Relaxed structures from a DFT study of these cases:
- the reaction CH3O3S* + H2 → MeSO3H + H* at a full inhibitor layer of methanesulfonic acid (bound by MeSO3H + OH* → CH3SO3* + H2O; 0.7 per nm²) on methylated amorphous SiO2 (a model of SiOCH), with 2.8 Si-CH3 and 1.4 OH per nm²
- H2 adsorbed on a full inhibitor layer of methanesulfonic acid (bound by MeSO3H + OH* → CH3SO3* + H2O; 0.7 per nm²) on methylated amorphous SiO2 (a model of SiOCH), with 2.8 Si-CH3 and 1.4 OH per nm²

They can include metastable forms and reference structures, such as a clean host or a free molecule. Learned potentials proposed many of the starting structures, and made any amorphous part.

A slab (C5H22O58SSi29), relaxed in r2SCAN+rVV10 with the first 34 atoms held:
115
Lattice="12.0481 0 0 -0.1842 12.0409 0 0 0 27.5" pbc="T T F"
H 6.495 8.504 6
H 1.397 2.37 6.221
H 5.891 4.253 6.189
H 11.44 11.547 6.235
O 0.269 11.591 6.618
O 0.771 2.226 6.933
O 8.161 3.645 7.092
H 10.633 4.226 7.212
Si 6.606 3.958 7.436
Si 6.571 8.685 7.449
Si 0.771 0.764 7.654
O 7.192 10.182 7.743
H 2.94 4.14 7.884
Si 9.444 3.98 8.027
O 5.941 2.668 8.148
O 7.549 7.546 8.092
O 5.076 8.57 8.086
O 2.237 0.405 8.21
O 6.488 5.182 8.481
O 9.145 0.083 8.704
O 11.695 0.874 8.784
O 9.067 5.368 8.81
O 3.884 10.753 8.875
O 9.703 2.679 8.951
Si 7.654 6.183 8.968
Si 7.948 10.878 9
Si 3.326 0.06 9.347
Si 10.2 1.178 9.301
Si 4.285 9.267 9.312
O 8.806 9.659 9.647
O 2.968 8.441 9.835
O 6.863 11.426 10.101
O 5.329 9.28 10.562
O 2.308 11.819 10.685
Si 3.009 4.296 9.331
O 3.001 5.891 9.465
O 4.475 1.164 9.66
Si 5.363 2.517 9.666
O 4.379 3.746 9.989
O 1.798 3.594 10.153
O 7.312 6.461 10.518
Si 2.851 7.022 10.578
O 6.542 2.638 10.796
O 10.323 1.089 10.906
Si 9.203 9.486 11.214
O 1.412 6.793 11.296
O 10.678 10.033 11.495
O 11.736 3.252 11.565
O 4.145 7.024 11.57
Si 1.312 3.306 11.675
O 9.023 7.972 11.719
Si 7.087 11.468 11.714
Si 10.472 2.331 11.933
O 9.044 3.152 11.884
Si 4.974 8.393 11.917
Si 7.573 2.418 12.028
Si 7.681 7.091 11.952
Si 2.015 0.288 12.14
O 7.923 0.852 12.055
O 8.181 10.361 12.099
O 1.981 1.922 12.215
O 0.319 11.827 12.311
O 6.417 7.963 12.515
O 1.699 4.57 12.644
O 5.861 11.262 12.745
Si 1.166 6.113 12.756
Si 11.455 10.605 12.788
O 3.988 9.218 12.888
O 8.014 5.966 13.036
O 2.776 11.58 13.212
O 0.278 9.349 13.298
O 10.757 1.804 13.43
O 11.707 6.119 13.363
O 7.048 2.772 13.522
H 9.204 3.894 13.725
O 1.939 7.16 13.747
O 10.428 11.233 13.915
Si 3.357 10.266 13.959
Si 1.144 8.466 14.349
Si 5.946 11.255 14.411
Si 10.248 0.684 14.464
O 9.167 4.269 14.615
Si 8.509 5.767 14.578
H 8.262 10.372 14.703
O 8.711 0.986 14.781
H 7.023 9.129 14.758
O 6.173 0.744 14.914
Si 7.328 1.874 14.889
Si 11.313 6.465 14.946
O 2.268 9.487 14.889
O 9.722 6.796 14.967
O 4.527 10.7 14.959
C 7.262 10.149 15.062
O 1.181 0.437 15.162
H 6.232 5.476 15.429
O 0.067 7.849 15.389
C 7.109 6.05 15.731
H 6.839 7.108 15.715
H 11.417 4.158 15.789
O 10.961 0.889 15.948
H 0.891 5.021 16.051
C 11.851 5.116 16.07
H 7.255 10.19 16.154
S 0.413 0.576 16.365
H 11.648 10.344 16.408
C 7.236 2.766 16.485
H 6.337 3.38 16.546
H 8.108 3.383 16.679
H 7.361 5.789 16.759
H 11.563 5.333 17.101
C 0.047 11.035 17.122
O 0.781 1.538 17.348
H 7.163 2.004 17.264
H 1.047 10.702 17.391
H 11.471 11.145 18.006

A slab (C5H24O58SSi29), relaxed in r2SCAN+rVV10 with the first 34 atoms held:
117
Lattice="12.0481 0 0 -0.1842 12.0409 0 0 0 27.5" pbc="T T F"
H 6.495 8.504 6
H 1.397 2.37 6.221
H 5.891 4.253 6.189
H 11.44 11.547 6.235
O 0.269 11.591 6.618
O 0.771 2.226 6.933
O 8.161 3.645 7.092
H 10.633 4.226 7.212
Si 6.606 3.958 7.436
Si 6.571 8.685 7.449
Si 0.771 0.764 7.654
O 7.192 10.182 7.743
H 2.94 4.14 7.884
Si 9.444 3.98 8.027
O 5.941 2.668 8.148
O 7.549 7.546 8.092
O 5.076 8.57 8.086
O 2.237 0.405 8.21
O 6.488 5.182 8.481
O 9.145 0.083 8.704
O 11.695 0.874 8.784
O 9.067 5.368 8.81
O 3.884 10.753 8.875
O 9.703 2.679 8.951
Si 7.654 6.183 8.968
Si 7.948 10.878 9
Si 3.326 0.06 9.347
Si 10.2 1.178 9.301
Si 4.285 9.267 9.312
O 8.806 9.659 9.647
O 2.968 8.441 9.835
O 6.863 11.426 10.101
O 5.329 9.28 10.562
O 2.308 11.819 10.685
Si 3.015 4.297 9.33
O 3.008 5.891 9.469
O 4.473 1.164 9.663
Si 5.367 2.516 9.669
O 4.384 3.746 9.99
O 1.803 3.591 10.147
O 7.309 6.463 10.518
Si 2.85 7.024 10.58
O 6.54 2.634 10.804
O 10.327 1.089 10.904
Si 9.201 9.481 11.212
O 1.41 6.792 11.293
O 11.73 3.268 11.542
O 10.683 10.022 11.478
O 4.138 7.032 11.58
Si 1.303 3.314 11.665
O 9.018 7.97 11.721
Si 7.091 11.468 11.716
Si 10.473 2.338 11.923
O 9.043 3.153 11.881
Si 4.969 8.402 11.918
Si 7.574 2.416 12.037
Si 7.673 7.091 11.955
Si 2.007 0.291 12.133
O 7.929 0.851 12.055
O 8.185 10.361 12.097
O 1.961 1.924 12.214
O 0.317 11.822 12.336
O 6.409 7.968 12.517
O 1.699 4.571 12.639
O 5.866 11.262 12.747
Si 1.168 6.116 12.755
Si 11.442 10.59 12.78
O 3.972 9.247 12.865
O 8.001 5.969 13.042
O 0.273 9.341 13.294
O 2.735 11.615 13.263
O 10.788 1.803 13.406
O 11.712 6.116 13.364
O 7.059 2.768 13.533
H 9.205 3.898 13.715
O 1.944 7.163 13.744
O 10.413 11.223 13.893
Si 3.357 10.279 13.957
Si 1.145 8.465 14.348
Si 10.282 0.687 14.448
Si 5.964 11.25 14.417
O 9.182 4.275 14.605
Si 8.511 5.767 14.58
H 7.053 9.121 14.747
H 8.275 10.385 14.745
O 8.754 1.008 14.776
O 6.206 0.738 14.92
Si 7.36 1.871 14.904
Si 11.314 6.462 14.947
O 2.262 9.5 14.882
O 9.725 6.8 14.959
O 4.529 10.712 14.95
C 7.269 10.141 15.071
O 0.073 7.843 15.389
H 6.253 5.445 15.468
C 7.123 6.04 15.748
H 6.835 7.093 15.72
O 11.227 0.919 15.785
H 11.437 4.152 15.782
H 0.892 5.047 16.074
C 11.849 5.117 16.075
H 7.245 10.172 16.162
H 11.547 10.227 16.351
C 7.273 2.748 16.505
H 6.343 3.308 16.607
H 8.116 3.41 16.678
H 7.396 5.801 16.776
H 0.901 11.264 16.809
H 11.539 5.326 17.101
H 9.503 8.45 17.081
C -0.091 10.914 17.088
S 11.062 0.259 17.229
H 7.28 1.972 17.275
O 9.528 11.832 17.356
H 9.332 9.03 17.515
H -0.066 10.435 18.066
O 11.596 1.195 18.16

A slab (C5H22O58SSi29), relaxed in r2SCAN+rVV10 with the first 34 atoms held:
115
Lattice="12.0481 0 0 -0.1842 12.0409 0 0 0 27.5" pbc="T T F"
H 6.495 8.504 6
H 1.397 2.37 6.221
H 5.891 4.253 6.189
H 11.44 11.547 6.235
O 0.269 11.591 6.618
O 0.771 2.226 6.933
O 8.161 3.645 7.092
H 10.633 4.226 7.212
Si 6.606 3.958 7.436
Si 6.571 8.685 7.449
Si 0.771 0.764 7.654
O 7.192 10.182 7.743
H 2.94 4.14 7.884
Si 9.444 3.98 8.027
O 5.941 2.668 8.148
O 7.549 7.546 8.092
O 5.076 8.57 8.086
O 2.237 0.405 8.21
O 6.488 5.182 8.481
O 9.145 0.083 8.704
O 11.695 0.874 8.784
O 9.067 5.368 8.81
O 3.884 10.753 8.875
O 9.703 2.679 8.951
Si 7.654 6.183 8.968
Si 7.948 10.878 9
Si 3.326 0.06 9.347
Si 10.2 1.178 9.301
Si 4.285 9.267 9.312
O 8.806 9.659 9.647
O 2.968 8.441 9.835
O 6.863 11.426 10.101
O 5.329 9.28 10.562
O 2.308 11.819 10.685
Si 3.014 4.298 9.33
O 3.006 5.892 9.47
O 4.473 1.165 9.663
Si 5.366 2.516 9.669
O 4.383 3.747 9.989
O 1.803 3.592 10.148
O 7.309 6.463 10.518
Si 2.85 7.024 10.582
O 6.539 2.636 10.805
O 10.327 1.089 10.904
Si 9.203 9.481 11.211
O 1.41 6.795 11.297
O 11.729 3.268 11.542
O 10.686 10.021 11.474
O 4.138 7.032 11.581
Si 1.302 3.315 11.665
O 9.018 7.97 11.72
Si 7.091 11.467 11.716
Si 10.473 2.337 11.923
O 9.044 3.152 11.882
Si 4.969 8.402 11.918
Si 7.573 2.416 12.038
Si 7.674 7.092 11.955
Si 2.008 0.292 12.133
O 7.928 0.852 12.053
O 8.189 10.363 12.096
O 1.961 1.925 12.214
O 0.319 11.821 12.335
O 6.41 7.969 12.517
O 1.696 4.572 12.64
O 5.869 11.259 12.749
Si 1.166 6.116 12.758
Si 11.445 10.588 12.777
O 3.971 9.247 12.865
O 8.002 5.968 13.041
O 0.278 9.34 13.288
O 2.737 11.616 13.263
O 10.79 1.8 13.406
O 11.71 6.122 13.366
O 7.06 2.767 13.535
H 9.207 3.899 13.713
O 1.945 7.163 13.746
O 10.416 11.219 13.891
Si 3.358 10.28 13.957
Si 1.146 8.466 14.348
Si 10.284 0.683 14.447
Si 5.967 11.247 14.419
O 9.188 4.277 14.602
Si 8.511 5.767 14.579
H 8.274 10.371 14.72
O 8.755 1.005 14.769
H 7.044 9.115 14.759
O 6.209 0.735 14.921
Si 7.363 1.868 14.905
Si 11.309 6.469 14.948
O 2.262 9.501 14.882
O 9.72 6.804 14.959
O 4.531 10.709 14.951
C 7.273 10.137 15.069
O 0.069 7.85 15.388
H 6.257 5.417 15.462
C 7.116 6.028 15.742
H 6.809 7.075 15.707
O 11.225 0.913 15.786
H 11.453 4.155 15.77
H 0.889 5.068 16.094
C 11.846 5.123 16.077
H 7.27 10.181 16.16
H 11.566 10.226 16.365
C 7.283 2.743 16.509
H 6.348 3.292 16.622
H 8.121 3.413 16.676
H 7.387 5.798 16.773
H 0.901 11.278 16.841
H 11.514 5.317 17.099
C -0.091 10.92 17.107
S 11.044 0.253 17.229
H 7.307 1.964 17.275
O 9.514 11.81 17.333
H -0.075 10.447 18.087
O 11.552 1.196 18.167

A slab (C4H20O55Si29), relaxed in r2SCAN+rVV10 with the first 34 atoms held:
108
Lattice="12.0481 0 0 -0.1842 12.0409 0 0 0 27.5" pbc="T T F"
H 6.495 8.504 6
H 1.397 2.37 6.221
H 5.891 4.253 6.189
H 11.44 11.547 6.235
O 0.269 11.591 6.618
O 0.771 2.226 6.933
O 8.161 3.645 7.092
H 10.633 4.226 7.212
Si 6.606 3.958 7.436
Si 6.571 8.685 7.449
Si 0.771 0.764 7.654
O 7.192 10.182 7.743
H 2.94 4.14 7.884
Si 9.444 3.98 8.027
O 5.941 2.668 8.148
O 7.549 7.546 8.092
O 5.076 8.57 8.086
O 2.237 0.405 8.21
O 6.488 5.182 8.481
O 9.145 0.083 8.704
O 11.695 0.874 8.784
O 9.067 5.368 8.81
O 3.884 10.753 8.875
O 9.703 2.679 8.951
Si 7.654 6.183 8.968
Si 7.948 10.878 9
Si 3.326 0.06 9.347
Si 10.2 1.178 9.301
Si 4.285 9.267 9.312
O 8.806 9.659 9.647
O 2.968 8.441 9.835
O 6.863 11.426 10.101
O 5.329 9.28 10.562
O 2.308 11.819 10.685
Si 3.016 4.298 9.331
O 3.011 5.893 9.469
O 4.473 1.164 9.662
Si 5.367 2.514 9.669
O 4.385 3.746 9.99
O 1.803 3.597 10.151
O 7.305 6.464 10.516
Si 2.849 7.024 10.581
O 6.537 2.625 10.809
O 10.324 1.087 10.904
Si 9.203 9.48 11.212
O 1.408 6.793 11.291
O 11.728 3.26 11.542
O 10.682 10.027 11.476
O 4.136 7.032 11.582
Si 1.3 3.315 11.666
O 9.018 7.967 11.719
Si 7.092 11.466 11.715
Si 10.468 2.333 11.928
O 9.041 3.154 11.872
Si 4.968 8.402 11.918
Si 7.578 2.411 12.037
Si 7.673 7.092 11.952
Si 2.006 0.293 12.132
O 7.932 0.846 12.067
O 8.179 10.352 12.096
O 1.966 1.928 12.214
O 0.315 11.831 12.334
O 6.408 7.966 12.517
O 1.686 4.574 12.643
O 5.862 11.262 12.742
Si 1.157 6.122 12.754
Si 11.436 10.601 12.782
O 3.973 9.248 12.866
O 8 5.961 13.033
O 0.276 9.351 13.283
O 2.736 11.616 13.261
O 10.764 1.817 13.42
O 11.696 6.127 13.355
O 7.071 2.761 13.538
H 9.212 3.888 13.749
O 1.93 7.169 13.745
O 10.404 11.233 13.883
Si 3.352 10.279 13.958
Si 1.133 8.477 14.349
Si 5.962 11.244 14.408
Si 10.316 0.694 14.501
O 9.165 4.28 14.631
Si 8.497 5.773 14.575
H 7.055 9.113 14.712
H 8.274 10.379 14.714
O 8.772 1.02 14.847
O 6.22 0.726 14.924
Si 7.368 1.867 14.909
Si 11.297 6.483 14.934
O 2.261 9.5 14.881
O 4.53 10.71 14.948
O 9.706 6.81 14.952
C 7.271 10.129 15.048
H 6.23 5.454 15.439
O 0.055 7.855 15.382
H 11.128 0.833 15.714
H 11.474 4.16 15.709
C 7.094 6.055 15.725
H 6.8 7.105 15.682
H 0.872 5.105 16.118
C 11.829 5.128 16.058
H 7.246 10.141 16.14
C 7.211 2.774 16.495
H 6.277 3.335 16.54
H 8.042 3.443 16.691
H 7.352 5.826 16.76
H 11.448 5.291 17.069
H 7.174 2.018 17.283
